Relaxed crystal structures

Ca4In3Ge4 (C2/m), relaxed in r2SCAN:
{"group": "C2/m", "cell": {"a": 16.981, "b": 4.452, "c": 7.437, "beta": 107.29}, "sites": [["Ca", "4i", 0.3526, 0, 0.0809], ["Ca", "4i", 0.4262, 0, 0.6374], ["In", "2a", 0, 0, 0], ["In", "4i", 0.2127, 0, 0.6229], ["Ge", "4i", 0.0549, 0, 0.6584], ["Ge", "4i", 0.189, 0, 0.2245]]}

Mg4Al3Ge4 (C2/m), relaxed in r2SCAN:
{"group": "C2/m", "cell": {"a": 15.095, "b": 4.193, "c": 6.741, "beta": 106.05}, "sites": [["Mg", "4i", 0.3509, 0, 0.0879], ["Mg", "4i", 0.4307, 0, 0.6629], ["Al", "2a", 0, 0, 0], ["Al", "4i", 0.2197, 0, 0.6119], ["Ge", "4i", 0.0609, 0, 0.6683], ["Ge", "4i", 0.1842, 0, 0.214]]}

Li3Mg4Ge4 (P-43m), relaxed in r2SCAN:
{"group": "P-43m", "cell": {"a": 6.25}, "sites": [["Mg", "1b", 0.5, 0.5, 0.5], ["Mg", "3d", 0.5, 0, 0], ["Li", "3c", 0, 0.5, 0.5], ["Ge", "4e", 0.2511, 0.2511, 0.2511]]}

Li4Y3Ge4 (Immm), relaxed in r2SCAN:
{"group": "Immm", "cell": {"a": 14.284, "b": 6.707, "c": 4.305}, "sites": [["Y", "2d", 0.5, 0, 0.5], ["Y", "4e", 0.1297, 0, 0], ["Li", "8n", 0.3275, 0.1909, 0], ["Ge", "4f", 0.2135, 0.5, 0], ["Ge", "4h", 0, 0.1876, 0.5]]}

Li3In4Ge4 (P-43m), relaxed in r2SCAN:
{"group": "P-43m", "cell": {"a": 6.273}, "sites": [["In", "1b", 0.5, 0.5, 0.5], ["In", "3d", 0.5, 0, 0], ["Li", "3c", 0, 0.5, 0.5], ["Ge", "4e", 0.2479, 0.2479, 0.2479]]}

Ba3Al4Ge4 (Immm), relaxed in r2SCAN:
{"group": "Immm", "cell": {"a": 14.951, "b": 6.987, "c": 5.348}, "sites": [["Ba", "2d", 0.5, 0, 0.5], ["Ba", "4e", 0.1266, 0, 0], ["Al", "8n", 0.3342, 0.1913, 0], ["Ge", "4f", 0.2184, 0.5, 0], ["Ge", "4h", 0, 0.1836, 0.5]]}

Ba3Al4Ge4 (Immm), relaxed in r2SCAN:
{"group": "Immm", "cell": {"a": 5.037, "b": 4.417, "c": 25.439}, "sites": [["Ba", "2a", 0, 0, 0], ["Ba", "4j", 0.5, 0, 0.3546], ["Al", "4j", 0.5, 0, 0.0973], ["Al", "4i", 0, 0, 0.2475], ["Ge", "4j", 0.5, 0, 0.1987], ["Ge", "4i", 0, 0, 0.4504]]}

Mg4Tl3Ge4 (C2/m), relaxed in r2SCAN:
{"group": "C2/m", "cell": {"a": 20.094, "b": 4.089, "c": 6.348, "beta": 100.77}, "sites": [["Mg", "4i", 0.3844, 0, 0.1035], ["Mg", "4i", 0.4103, 0, 0.6328], ["Tl", "2a", 0, 0, 0], ["Tl", "4i", 0.227, 0, 0.7186], ["Ge", "4i", 0.057, 0, 0.6176], ["Ge", "4i", 0.1619, 0, 0.2027]]}

Ca4Tl3Ge4 (C2/m), relaxed in r2SCAN:
{"group": "C2/m", "cell": {"a": 17.473, "b": 4.416, "c": 7.595, "beta": 107.83}, "sites": [["Ca", "4i", 0.3517, 0, 0.084], ["Ca", "4i", 0.4235, 0, 0.6335], ["Tl", "2a", 0, 0, 0], ["Tl", "4i", 0.2124, 0, 0.6268], ["Ge", "4i", 0.0523, 0, 0.6546], ["Ge", "4i", 0.1862, 0, 0.2167]]}

Mg4Al3Ge4 (C2/m), relaxed in PBEsol:
{"group": "C2/m", "cell": {"a": 15.245, "b": 4.183, "c": 6.714, "beta": 106.32}, "sites": [["Mg", "4i", 0.3478, 0, 0.088], ["Mg", "4i", 0.4295, 0, 0.6572], ["Al", "2a", 0, 0, 0], ["Al", "4i", 0.2198, 0, 0.6151], ["Ge", "4i", 0.061, 0, 0.67], ["Ge", "4i", 0.1825, 0, 0.2128]]}

Sr3Al4Ge4 (Immm), relaxed in r2SCAN:
{"group": "Immm", "cell": {"a": 4.691, "b": 4.355, "c": 25.34}, "sites": [["Sr", "2a", 0, 0, 0], ["Sr", "4j", 0.5, 0, 0.3567], ["Al", "4j", 0.5, 0, 0.0964], ["Al", "4i", 0, 0, 0.2483], ["Ge", "4j", 0.5, 0, 0.1967], ["Ge", "4i", 0, 0, 0.4508]]}

Y3Cu4Ge4 (Immm), relaxed in PBEsol:
{"group": "Immm", "cell": {"a": 13.765, "b": 6.561, "c": 4.149}, "sites": [["Y", "2d", 0.5, 0, 0.5], ["Y", "4e", 0.1302, 0, 0], ["Cu", "8n", 0.3312, 0.189, 0], ["Ge", "4f", 0.217, 0.5, 0], ["Ge", "4h", 0, 0.1917, 0.5]]}

Sr4In3Ge4 (C2/m), relaxed in r2SCAN:
{"group": "C2/m", "cell": {"a": 17.434, "b": 4.653, "c": 7.769, "beta": 107.61}, "sites": [["Sr", "4i", 0.3533, 0, 0.0759], ["Sr", "4i", 0.4226, 0, 0.6344], ["In", "2a", 0, 0, 0], ["In", "4i", 0.211, 0, 0.6202], ["Ge", "4i", 0.0545, 0, 0.6542], ["Ge", "4i", 0.1963, 0, 0.2411]]}
